Relaxed structures from a DFT study of the reaction Sn (adatom) + As (top layer) → Sn (top layer) + As (adatom) (incorporation of an adatom) on clean Si(001)-2×1, with its top layer of As

They can include metastable forms and reference structures, such as a clean host or a free molecule. Learned potentials proposed many of the starting structures, and made any amorphous part.

A slab (As16H32Si96Sn), relaxed in r2SCAN+rVV10 with the first 64 atoms held:
145
Lattice="15.3748 0 0 0 15.3748 0 0 0 25" pbc="T T F"
H 1.922 0.789 6
H 5.766 0.789 6
H 9.609 0.789 6
H 13.453 0.789 6
H 1.922 3.055 6
H 5.766 3.055 6
H 9.609 3.055 6
H 13.453 3.055 6
H 1.922 4.633 6
H 5.766 4.633 6
H 9.609 4.633 6
H 13.453 4.633 6
H 1.922 6.899 6
H 5.766 6.899 6
H 9.609 6.899 6
H 13.453 6.899 6
H 1.922 8.476 6
H 5.766 8.476 6
H 9.609 8.476 6
H 13.453 8.476 6
H 1.922 10.742 6
H 5.766 10.742 6
H 9.609 10.742 6
H 13.453 10.742 6
H 1.922 12.32 6
H 5.766 12.32 6
H 9.609 12.32 6
H 13.453 12.32 6
H 1.922 14.586 6
H 5.766 14.586 6
H 9.609 14.586 6
H 13.453 14.586 6
Si 1.922 1.922 6.968
Si 5.766 1.922 6.968
Si 9.609 1.922 6.968
Si 13.453 1.922 6.968
Si 1.922 5.766 6.968
Si 5.766 5.766 6.968
Si 9.609 5.766 6.968
Si 13.453 5.766 6.968
Si 1.922 9.609 6.968
Si 5.766 9.609 6.968
Si 9.609 9.609 6.968
Si 13.453 9.609 6.968
Si 1.922 13.453 6.968
Si 5.766 13.453 6.968
Si 9.609 13.453 6.968
Si 13.453 13.453 6.968
Si 0 1.922 8.327
Si 3.844 1.922 8.327
Si 7.687 1.922 8.327
Si 11.531 1.922 8.327
Si 0 5.766 8.327
Si 3.844 5.766 8.327
Si 7.687 5.766 8.327
Si 11.531 5.766 8.327
Si 0 9.609 8.327
Si 3.844 9.609 8.327
Si 7.687 9.609 8.327
Si 11.531 9.609 8.327
Si 0 13.453 8.327
Si 3.844 13.453 8.327
Si 7.687 13.453 8.327
Si 11.531 13.453 8.327
Si 7.644 0.002 9.686
Si 11.575 0.002 9.685
Si 3.886 3.841 9.683
Si 7.645 3.839 9.686
Si 11.572 3.84 9.686
Si 15.331 3.841 9.683
Si 3.887 7.69 9.683
Si 7.647 7.691 9.686
Si 11.574 7.691 9.686
Si 15.333 7.69 9.683
Si 3.884 11.534 9.68
Si 7.644 11.529 9.685
Si 11.575 11.529 9.686
Si 15.335 11.534 9.679
Si 3.884 15.372 9.68
Si 15.335 15.372 9.68
Si 9.609 0.012 10.939
Si 1.921 3.843 10.933
Si 9.608 3.818 10.943
Si 1.923 7.689 10.933
Si 9.61 7.713 10.943
Si 1.922 11.534 10.93
Si 9.609 11.519 10.938
Si 1.922 15.373 10.93
Si 5.763 3.832 11.147
Si 13.454 3.834 11.148
Si 5.764 7.697 11.148
Si 13.456 7.699 11.147
Si 5.761 11.535 11.145
Si 13.458 11.535 11.145
Si 5.76 15.37 11.145
Si 13.458 15.37 11.146
Si 1.92 1.92 12.227
Si 1.922 5.765 12.227
Si 9.609 5.766 12.197
Si 1.925 9.612 12.226
Si 1.922 13.453 12.229
Si 9.609 13.453 12.218
Si 9.604 1.913 12.278
Si 9.615 9.618 12.277
Si 5.751 5.763 12.544
Si 13.467 5.768 12.543
Si 5.761 1.907 12.562
Si 13.455 1.908 12.562
Si 5.764 9.623 12.562
Si 13.459 9.625 12.562
Si 5.766 13.452 12.568
Si 13.453 13.453 12.568
Si 0.17 1.918 13.742
Si 3.671 1.918 13.74
Si 0.171 5.767 13.741
Si 3.672 5.763 13.741
Si 7.853 5.767 13.701
Si 11.365 5.766 13.7
Si 0.174 9.614 13.74
Si 3.674 9.614 13.741
Si 0.171 13.453 13.744
Si 3.673 13.452 13.744
Si 7.864 13.45 13.74
Si 11.354 13.454 13.74
Si 7.822 1.859 13.779
Si 11.388 1.858 13.773
Si 7.831 9.671 13.773
Si 11.396 9.671 13.779
As 8.377 3.918 15.138
As 10.857 3.905 15.129
As 8.361 7.627 15.133
As 10.842 7.614 15.139
As 0.644 -0.001 15.171
As 3.199 0 15.171
As 0.641 3.844 15.168
As 3.197 3.841 15.166
As 0.647 7.69 15.165
As 3.202 7.688 15.167
As 0.645 11.532 15.172
As 3.2 11.532 15.171
As 8.333 11.566 15.193
As 10.887 11.571 15.195
As 8.332 15.333 15.195
As 10.886 15.338 15.193
Sn 9.612 5.759 17.051

A slab (As16H32Si96Sn), relaxed in r2SCAN+rVV10 with the first 64 atoms held:
145
Lattice="15.3748 0 0 0 15.3748 0 0 0 25" pbc="T T F"
H 1.922 0.789 6
H 5.766 0.789 6
H 9.609 0.789 6
H 13.453 0.789 6
H 1.922 3.055 6
H 5.766 3.055 6
H 9.609 3.055 6
H 13.453 3.055 6
H 1.922 4.633 6
H 5.766 4.633 6
H 9.609 4.633 6
H 13.453 4.633 6
H 1.922 6.899 6
H 5.766 6.899 6
H 9.609 6.899 6
H 13.453 6.899 6
H 1.922 8.476 6
H 5.766 8.476 6
H 9.609 8.476 6
H 13.453 8.476 6
H 1.922 10.742 6
H 5.766 10.742 6
H 9.609 10.742 6
H 13.453 10.742 6
H 1.922 12.32 6
H 5.766 12.32 6
H 9.609 12.32 6
H 13.453 12.32 6
H 1.922 14.586 6
H 5.766 14.586 6
H 9.609 14.586 6
H 13.453 14.586 6
Si 1.922 1.922 6.968
Si 5.766 1.922 6.968
Si 9.609 1.922 6.968
Si 13.453 1.922 6.968
Si 1.922 5.766 6.968
Si 5.766 5.766 6.968
Si 9.609 5.766 6.968
Si 13.453 5.766 6.968
Si 1.922 9.609 6.968
Si 5.766 9.609 6.968
Si 9.609 9.609 6.968
Si 13.453 9.609 6.968
Si 1.922 13.453 6.968
Si 5.766 13.453 6.968
Si 9.609 13.453 6.968
Si 13.453 13.453 6.968
Si 0 1.922 8.327
Si 3.844 1.922 8.327
Si 7.687 1.922 8.327
Si 11.531 1.922 8.327
Si 0 5.766 8.327
Si 3.844 5.766 8.327
Si 7.687 5.766 8.327
Si 11.531 5.766 8.327
Si 0 9.609 8.327
Si 3.844 9.609 8.327
Si 7.687 9.609 8.327
Si 11.531 9.609 8.327
Si 0 13.453 8.327
Si 3.844 13.453 8.327
Si 7.687 13.453 8.327
Si 11.531 13.453 8.327
Si 3.887 0 9.684
Si 7.644 0 9.684
Si 11.575 0 9.685
Si 15.331 0 9.684
Si 3.879 3.839 9.673
Si 7.659 3.848 9.694
Si 11.56 3.848 9.694
Si 15.339 3.838 9.673
Si 3.885 7.687 9.682
Si 7.644 7.688 9.689
Si 11.574 7.688 9.688
Si 15.334 7.687 9.682
Si 3.877 11.537 9.671
Si 7.66 11.526 9.694
Si 11.559 11.526 9.694
Si 15.342 11.537 9.671
Si 1.922 0.001 10.933
Si 9.609 0.002 10.936
Si 1.922 3.845 10.932
Si 1.922 7.686 10.934
Si 9.609 7.688 10.947
Si 1.922 11.531 10.933
Si 9.609 3.888 10.99
Si 9.609 11.48 10.992
Si 5.754 3.83 11.123
Si 13.464 3.83 11.123
Si 5.76 7.684 11.148
Si 13.459 7.684 11.148
Si 5.752 11.549 11.118
Si 13.466 11.549 11.118
Si 5.766 0.003 11.153
Si 13.453 0.003 11.153
Si 1.922 1.923 12.227
Si 9.609 1.929 12.236
Si 1.921 5.765 12.231
Si 1.922 9.61 12.229
Si 9.609 13.442 12.232
Si 1.922 13.454 12.227
Si 9.609 5.823 12.32
Si 9.609 9.547 12.331
Si 5.746 5.732 12.532
Si 13.472 5.732 12.532
Si 5.725 9.644 12.518
Si 13.493 9.643 12.518
Si 5.761 1.926 12.564
Si 13.457 1.926 12.564
Si 5.757 13.452 12.561
Si 13.461 13.452 12.561
Si 0.172 1.925 13.743
Si 3.671 1.925 13.743
Si 7.853 1.93 13.746
Si 11.365 1.93 13.746
Si 0.167 5.765 13.737
Si 3.677 5.764 13.737
Si 0.172 9.61 13.741
Si 3.671 9.609 13.742
Si 0.174 13.453 13.744
Si 3.669 13.452 13.744
Si 7.852 13.464 13.739
Si 11.366 13.463 13.739
Si 7.78 5.774 13.765
Si 11.439 5.774 13.765
Si 7.752 9.595 13.754
Si 11.466 9.594 13.755
As 0.643 0.002 15.169
As 3.2 0.001 15.169
As 8.331 0.003 15.172
As 10.887 0.003 15.172
As 0.643 3.846 15.168
As 3.2 3.846 15.168
As 8.327 3.853 15.173
As 10.891 3.853 15.173
As 0.633 7.686 15.164
As 3.21 7.686 15.163
As 7.42 7.679 15.192
As 11.797 7.678 15.193
As 0.643 11.531 15.169
As 3.2 11.53 15.169
As 8.33 11.523 15.169
As 10.889 11.523 15.169
Sn 9.608 8.56 16.486

A slab (As16H32Si96Sn), relaxed in r2SCAN+rVV10 with the first 64 atoms held:
145
Lattice="15.3748 0 0 0 15.3748 0 0 0 25" pbc="T T F"
H 1.922 0.789 6
H 5.766 0.789 6
H 9.609 0.789 6
H 13.453 0.789 6
H 1.922 3.055 6
H 5.766 3.055 6
H 9.609 3.055 6
H 13.453 3.055 6
H 1.922 4.633 6
H 5.766 4.633 6
H 9.609 4.633 6
H 13.453 4.633 6
H 1.922 6.899 6
H 5.766 6.899 6
H 9.609 6.899 6
H 13.453 6.899 6
H 1.922 8.476 6
H 5.766 8.476 6
H 9.609 8.476 6
H 13.453 8.476 6
H 1.922 10.742 6
H 5.766 10.742 6
H 9.609 10.742 6
H 13.453 10.742 6
H 1.922 12.32 6
H 5.766 12.32 6
H 9.609 12.32 6
H 13.453 12.32 6
H 1.922 14.586 6
H 5.766 14.586 6
H 9.609 14.586 6
H 13.453 14.586 6
Si 1.922 1.922 6.968
Si 5.766 1.922 6.968
Si 9.609 1.922 6.968
Si 13.453 1.922 6.968
Si 1.922 5.766 6.968
Si 5.766 5.766 6.968
Si 9.609 5.766 6.968
Si 13.453 5.766 6.968
Si 1.922 9.609 6.968
Si 5.766 9.609 6.968
Si 9.609 9.609 6.968
Si 13.453 9.609 6.968
Si 1.922 13.453 6.968
Si 5.766 13.453 6.968
Si 9.609 13.453 6.968
Si 13.453 13.453 6.968
Si 0 1.922 8.327
Si 3.844 1.922 8.327
Si 7.687 1.922 8.327
Si 11.531 1.922 8.327
Si 0 5.766 8.327
Si 3.844 5.766 8.327
Si 7.687 5.766 8.327
Si 11.531 5.766 8.327
Si 0 9.609 8.327
Si 3.844 9.609 8.327
Si 7.687 9.609 8.327
Si 11.531 9.609 8.327
Si 0 13.453 8.327
Si 3.844 13.453 8.327
Si 7.687 13.453 8.327
Si 11.531 13.453 8.327
Si 3.892 0 9.682
Si 7.647 0 9.68
Si 11.592 0 9.671
Si 3.858 3.833 9.664
Si 7.642 3.844 9.685
Si 15.321 3.842 9.679
Si 11.538 3.857 9.708
Si 3.895 7.687 9.695
Si 7.644 7.688 9.692
Si 11.55 7.682 9.71
Si 15.331 7.687 9.684
Si 3.891 11.534 9.678
Si 7.654 11.53 9.684
Si 11.596 11.535 9.67
Si 15.348 11.532 9.681
Si 15.344 15.373 9.678
Si 9.626 0.02 10.905
Si 1.907 3.838 10.933
Si 1.922 7.683 10.937
Si 1.934 11.523 10.937
Si 9.638 11.551 10.914
Si 1.931 15.37 10.934
Si 9.571 3.91 11.001
Si 9.58 7.694 10.993
Si 5.733 3.795 11.097
Si 13.444 3.84 11.141
Si 5.766 11.527 11.14
Si 13.471 11.537 11.139
Si 5.77 15.369 11.15
Si 13.47 15.371 11.136
Si 5.781 7.672 11.172
Si 13.451 7.685 11.152
Si 1.932 1.916 12.229
Si 9.628 1.931 12.214
Si 1.901 5.758 12.231
Si 1.94 9.602 12.238
Si 9.642 9.654 12.24
Si 1.937 13.447 12.229
Si 9.637 13.478 12.204
Si 9.508 5.823 12.393
Si 13.476 1.911 12.547
Si 5.714 5.683 12.502
Si 5.777 1.91 12.568
Si 13.451 5.754 12.559
Si 5.767 9.623 12.574
Si 13.484 9.623 12.551
Si 5.775 13.449 12.561
Si 13.477 13.456 12.556
Si 0.18 1.915 13.74
Si 3.682 1.917 13.747
Si 7.89 1.861 13.736
Si 11.393 1.905 13.714
Si 3.663 5.737 13.73
Si 0.184 9.601 13.746
Si 7.859 9.882 13.703
Si 0.187 13.448 13.743
Si 3.686 13.446 13.748
Si 7.884 13.516 13.712
Si 11.385 13.469 13.724
Si 0.156 5.763 13.752
Si 11.382 5.753 13.771
Si 3.689 9.597 13.761
Si 11.417 9.624 13.751
Si 7.64 5.488 13.894
As 10.913 0.002 15.16
As 8.434 3.667 15.225
As 0.632 3.833 15.17
As 3.193 3.836 15.174
As 10.981 3.788 15.169
As 0.634 7.683 15.17
As 3.23 7.658 15.166
As 11.235 7.695 15.234
Sn 8.552 7.936 15.235
As 0.65 11.526 15.172
As 3.207 11.525 15.178
As 10.931 11.567 15.17
As 8.367 11.686 15.18
As 0.651 15.37 15.17
As 3.209 15.369 15.172
As 8.35 15.365 15.163
As 6.423 6.67 15.56

A slab (As16H32Si96Sn), relaxed in r2SCAN+rVV10 with the first 64 atoms held:
145
Lattice="15.3748 0 0 0 15.3748 0 0 0 25" pbc="T T F"
H 1.922 0.789 6
H 5.766 0.789 6
H 9.609 0.789 6
H 13.453 0.789 6
H 1.922 3.055 6
H 5.766 3.055 6
H 9.609 3.055 6
H 13.453 3.055 6
H 1.922 4.633 6
H 5.766 4.633 6
H 9.609 4.633 6
H 13.453 4.633 6
H 1.922 6.899 6
H 5.766 6.899 6
H 9.609 6.899 6
H 13.453 6.899 6
H 1.922 8.476 6
H 5.766 8.476 6
H 9.609 8.476 6
H 13.453 8.476 6
H 1.922 10.742 6
H 5.766 10.742 6
H 9.609 10.742 6
H 13.453 10.742 6
H 1.922 12.32 6
H 5.766 12.32 6
H 9.609 12.32 6
H 13.453 12.32 6
H 1.922 14.586 6
H 5.766 14.586 6
H 9.609 14.586 6
H 13.453 14.586 6
Si 1.922 1.922 6.968
Si 5.766 1.922 6.968
Si 9.609 1.922 6.968
Si 13.453 1.922 6.968
Si 1.922 5.766 6.968
Si 5.766 5.766 6.968
Si 9.609 5.766 6.968
Si 13.453 5.766 6.968
Si 1.922 9.609 6.968
Si 5.766 9.609 6.968
Si 9.609 9.609 6.968
Si 13.453 9.609 6.968
Si 1.922 13.453 6.968
Si 5.766 13.453 6.968
Si 9.609 13.453 6.968
Si 13.453 13.453 6.968
Si 0 1.922 8.327
Si 3.844 1.922 8.327
Si 7.687 1.922 8.327
Si 11.531 1.922 8.327
Si 0 5.766 8.327
Si 3.844 5.766 8.327
Si 7.687 5.766 8.327
Si 11.531 5.766 8.327
Si 0 9.609 8.327
Si 3.844 9.609 8.327
Si 7.687 9.609 8.327
Si 11.531 9.609 8.327
Si 0 13.453 8.327
Si 3.844 13.453 8.327
Si 7.687 13.453 8.327
Si 11.531 13.453 8.327
Si 3.892 0 9.682
Si 7.647 0 9.68
Si 11.592 0 9.671
Si 15.345 0.002 9.678
Si 3.89 3.841 9.678
Si 7.654 3.844 9.684
Si 11.595 3.839 9.67
Si 15.347 3.843 9.681
Si 3.894 7.688 9.695
Si 7.644 7.687 9.692
Si 11.55 7.693 9.71
Si 15.331 7.687 9.684
Si 3.858 11.542 9.664
Si 7.642 11.531 9.685
Si 11.538 11.518 9.708
Si 15.322 11.533 9.679
Si 1.931 0.005 10.934
Si 9.637 3.824 10.914
Si 1.934 3.852 10.938
Si 1.922 7.692 10.937
Si 1.907 11.537 10.933
Si 9.627 15.355 10.905
Si 9.58 7.68 10.993
Si 9.571 11.465 11.001
Si 5.77 0.006 11.15
Si 13.47 0.003 11.136
Si 5.766 3.848 11.14
Si 13.47 3.837 11.139
Si 13.445 11.535 11.141
Si 5.733 11.58 11.096
Si 5.781 7.703 11.172
Si 13.451 7.689 11.153
Si 1.937 1.928 12.229
Si 9.638 1.897 12.204
Si 9.642 5.72 12.24
Si 1.939 5.773 12.239
Si 1.9 9.617 12.231
Si 9.628 13.444 12.214
Si 1.932 13.458 12.23
Si 9.509 9.552 12.394
Si 5.714 9.692 12.501
Si 13.476 13.464 12.547
Si 5.774 1.926 12.561
Si 13.477 1.919 12.557
Si 5.766 5.752 12.573
Si 13.484 5.752 12.551
Si 13.451 9.621 12.559
Si 5.777 13.465 12.568
Si 0.187 1.927 13.744
Si 3.686 1.929 13.748
Si 7.884 1.859 13.712
Si 11.385 1.905 13.725
Si 7.859 5.493 13.703
Si 0.184 5.774 13.747
Si 3.664 9.637 13.73
Si 0.18 13.459 13.741
Si 3.682 13.458 13.748
Si 7.89 13.514 13.736
Si 11.393 13.469 13.714
Si 11.417 5.75 13.752
Si 3.689 5.778 13.761
Si 0.157 9.612 13.753
Si 11.383 9.621 13.772
Si 7.639 9.886 13.894
As 0.652 0.005 15.17
As 3.209 0.006 15.172
As 8.349 0.01 15.163
As 8.366 3.689 15.179
As 0.65 3.849 15.173
As 3.207 3.85 15.178
As 10.93 3.808 15.17
Sn 8.55 7.441 15.233
As 0.633 7.691 15.171
As 3.232 7.716 15.166
As 11.235 7.678 15.235
As 0.633 11.541 15.171
As 3.194 11.538 15.174
As 10.984 11.586 15.169
As 8.436 11.707 15.223
As 10.912 15.372 15.161
As 6.426 8.712 15.57

A slab (As16H32Si96Sn), relaxed in r2SCAN+rVV10 with the first 64 atoms held:
145
Lattice="15.3748 0 0 0 15.3748 0 0 0 25" pbc="T T F"
H 1.922 0.789 6
H 5.766 0.789 6
H 9.609 0.789 6
H 13.453 0.789 6
H 1.922 3.055 6
H 5.766 3.055 6
H 9.609 3.055 6
H 13.453 3.055 6
H 1.922 4.633 6
H 5.766 4.633 6
H 9.609 4.633 6
H 13.453 4.633 6
H 1.922 6.899 6
H 5.766 6.899 6
H 9.609 6.899 6
H 13.453 6.899 6
H 1.922 8.476 6
H 5.766 8.476 6
H 9.609 8.476 6
H 13.453 8.476 6
H 1.922 10.742 6
H 5.766 10.742 6
H 9.609 10.742 6
H 13.453 10.742 6
H 1.922 12.32 6
H 5.766 12.32 6
H 9.609 12.32 6
H 13.453 12.32 6
H 1.922 14.586 6
H 5.766 14.586 6
H 9.609 14.586 6
H 13.453 14.586 6
Si 1.922 1.922 6.968
Si 5.766 1.922 6.968
Si 9.609 1.922 6.968
Si 13.453 1.922 6.968
Si 1.922 5.766 6.968
Si 5.766 5.766 6.968
Si 9.609 5.766 6.968
Si 13.453 5.766 6.968
Si 1.922 9.609 6.968
Si 5.766 9.609 6.968
Si 9.609 9.609 6.968
Si 13.453 9.609 6.968
Si 1.922 13.453 6.968
Si 5.766 13.453 6.968
Si 9.609 13.453 6.968
Si 13.453 13.453 6.968
Si 0 1.922 8.327
Si 3.844 1.922 8.327
Si 7.687 1.922 8.327
Si 11.531 1.922 8.327
Si 0 5.766 8.327
Si 3.844 5.766 8.327
Si 7.687 5.766 8.327
Si 11.531 5.766 8.327
Si 0 9.609 8.327
Si 3.844 9.609 8.327
Si 7.687 9.609 8.327
Si 11.531 9.609 8.327
Si 0 13.453 8.327
Si 3.844 13.453 8.327
Si 7.687 13.453 8.327
Si 11.531 13.453 8.327
Si 3.886 0 9.683
Si 7.646 0 9.682
Si 11.585 0 9.679
Si 15.335 0 9.683
Si 3.854 3.838 9.672
Si 7.672 3.84 9.675
Si 11.558 3.845 9.687
Si 15.356 3.847 9.692
Si 3.884 7.688 9.69
Si 7.645 7.687 9.685
Si 11.558 7.687 9.699
Si 15.331 7.687 9.689
Si 3.853 11.536 9.673
Si 7.674 11.534 9.676
Si 11.557 11.529 9.687
Si 15.356 11.528 9.691
Si 1.924 0 10.936
Si 9.619 0 10.919
Si 1.928 3.892 10.998
Si 9.609 3.885 10.985
Si 1.921 7.687 10.951
Si 9.588 7.687 10.971
Si 1.927 11.481 11
Si 9.61 11.488 10.988
Si 5.765 0 11.147
Si 5.761 3.773 11.058
Si 13.455 3.818 11.111
Si 5.772 7.687 11.144
Si 13.448 7.687 11.149
Si 5.761 11.601 11.059
Si 13.455 11.56 11.109
Si 13.46 0.001 11.154
Si 1.927 1.928 12.235
Si 9.623 1.921 12.222
Si 1.927 13.446 12.235
Si 9.624 13.453 12.222
Si 1.929 5.831 12.337
Si 9.597 5.812 12.34
Si 1.925 9.541 12.341
Si 9.6 9.559 12.344
Si 5.755 5.657 12.438
Si 5.755 9.718 12.438
Si 13.449 5.714 12.506
Si 13.449 9.665 12.5
Si 5.768 1.915 12.557
Si 13.464 1.924 12.564
Si 5.768 13.459 12.557
Si 13.464 13.454 12.563
Si 3.681 1.926 13.746
Si 7.868 1.885 13.728
Si 11.372 1.922 13.741
Si 7.735 5.575 13.739
Si 7.735 9.799 13.739
Si 3.681 13.449 13.746
Si 7.868 13.49 13.728
Si 11.372 13.456 13.741
Si 0.178 1.931 13.752
Si 0.083 5.767 13.765
Si 3.795 5.762 13.751
Si 11.44 5.763 13.768
Si 0.077 9.609 13.765
Si 3.794 9.612 13.752
Si 11.445 9.613 13.768
Si 0.178 13.448 13.751
Sn 6.902 7.688 15.053
As 0.654 0.001 15.175
As 3.209 0 15.174
As 8.336 0 15.165
As 10.895 0.001 15.17
As 8.332 3.75 15.188
As 10.901 3.833 15.175
As 0.647 3.856 15.179
As 3.218 3.853 15.168
As 0.167 7.688 15.226
As 4.148 7.687 15.207
As 11.329 7.688 15.224
As 0.646 11.523 15.177
As 3.216 11.521 15.168
As 10.903 11.545 15.173
As 8.334 11.624 15.187
As 13.435 7.542 16.442

A slab (As16H32Si96Sn), relaxed in r2SCAN+rVV10 with the first 64 atoms held:
145
Lattice="15.3748 0 0 0 15.3748 0 0 0 25" pbc="T T F"
H 1.922 0.789 6
H 5.766 0.789 6
H 9.609 0.789 6
H 13.453 0.789 6
H 1.922 3.055 6
H 5.766 3.055 6
H 9.609 3.055 6
H 13.453 3.055 6
H 1.922 4.633 6
H 5.766 4.633 6
H 9.609 4.633 6
H 13.453 4.633 6
H 1.922 6.899 6
H 5.766 6.899 6
H 9.609 6.899 6
H 13.453 6.899 6
H 1.922 8.476 6
H 5.766 8.476 6
H 9.609 8.476 6
H 13.453 8.476 6
H 1.922 10.742 6
H 5.766 10.742 6
H 9.609 10.742 6
H 13.453 10.742 6
H 1.922 12.32 6
H 5.766 12.32 6
H 9.609 12.32 6
H 13.453 12.32 6
H 1.922 14.586 6
H 5.766 14.586 6
H 9.609 14.586 6
H 13.453 14.586 6
Si 1.922 1.922 6.968
Si 5.766 1.922 6.968
Si 9.609 1.922 6.968
Si 13.453 1.922 6.968
Si 1.922 5.766 6.968
Si 5.766 5.766 6.968
Si 9.609 5.766 6.968
Si 13.453 5.766 6.968
Si 1.922 9.609 6.968
Si 5.766 9.609 6.968
Si 9.609 9.609 6.968
Si 13.453 9.609 6.968
Si 1.922 13.453 6.968
Si 5.766 13.453 6.968
Si 9.609 13.453 6.968
Si 13.453 13.453 6.968
Si 0 1.922 8.327
Si 3.844 1.922 8.327
Si 7.687 1.922 8.327
Si 11.531 1.922 8.327
Si 0 5.766 8.327
Si 3.844 5.766 8.327
Si 7.687 5.766 8.327
Si 11.531 5.766 8.327
Si 0 9.609 8.327
Si 3.844 9.609 8.327
Si 7.687 9.609 8.327
Si 11.531 9.609 8.327
Si 0 13.453 8.327
Si 3.844 13.453 8.327
Si 7.687 13.453 8.327
Si 11.531 13.453 8.327
Si 3.888 0 9.682
Si 7.645 0 9.682
Si 11.584 0 9.679
Si 15.336 0 9.683
Si 3.856 3.838 9.672
Si 7.67 3.84 9.674
Si 11.554 3.846 9.687
Si 15.356 3.847 9.691
Si 3.888 7.688 9.691
Si 7.644 7.688 9.686
Si 11.556 7.687 9.698
Si 15.334 7.687 9.688
Si 3.854 11.535 9.674
Si 7.673 11.534 9.677
Si 11.552 11.529 9.687
Si 15.358 11.528 9.691
Si 1.925 -0.001 10.935
Si 9.617 -0.001 10.919
Si 1.923 7.687 10.95
Si 1.929 3.889 10.995
Si 9.605 3.885 10.987
Si 9.588 7.687 10.973
Si 1.927 11.479 11.001
Si 9.608 11.483 10.993
Si 5.766 -0.001 11.148
Si 5.761 3.778 11.06
Si 13.454 3.817 11.108
Si 5.774 7.687 11.15
Si 13.448 7.686 11.144
Si 5.761 11.596 11.06
Si 13.454 11.567 11.104
Si 13.46 0.003 11.152
Si 1.929 1.927 12.235
Si 9.62 1.92 12.222
Si 1.93 13.447 12.234
Si 9.62 13.453 12.221
Si 1.947 5.829 12.333
Si 9.572 5.811 12.341
Si 1.935 9.538 12.344
Si 5.763 5.656 12.44
Si 9.584 9.556 12.353
Si 5.764 9.719 12.441
Si 13.45 5.714 12.503
Si 13.449 9.668 12.485
Si 5.769 1.916 12.554
Si 13.462 1.924 12.564
Si 5.769 13.457 12.555
Si 13.463 13.457 12.563
Si 0.179 1.928 13.75
Si 3.683 1.926 13.745
Si 7.866 1.889 13.728
Si 11.368 1.919 13.74
Si 3.683 13.449 13.745
Si 0.179 13.455 13.747
Si 7.867 13.485 13.729
Si 11.37 13.463 13.738
Si 7.723 5.61 13.764
Si 11.428 5.743 13.753
Si 0.095 5.751 13.753
Si 3.808 5.769 13.753
Si 0.074 9.629 13.753
Si 3.806 9.603 13.754
Si 11.448 9.636 13.753
Si 7.724 9.762 13.766
As 0.655 0.002 15.177
As 3.211 0 15.173
As 8.332 0 15.164
As 10.892 0.002 15.172
As 8.326 3.756 15.185
As 10.893 3.828 15.177
As 0.655 3.851 15.179
As 3.224 3.854 15.166
As 0.188 7.693 15.206
As 4.167 7.686 15.207
Sn 6.943 7.686 15.184
As 11.31 7.694 15.196
As 0.651 11.532 15.173
As 3.22 11.52 15.166
As 8.33 11.618 15.185
As 10.899 11.553 15.171
As 13.434 7.105 16.251
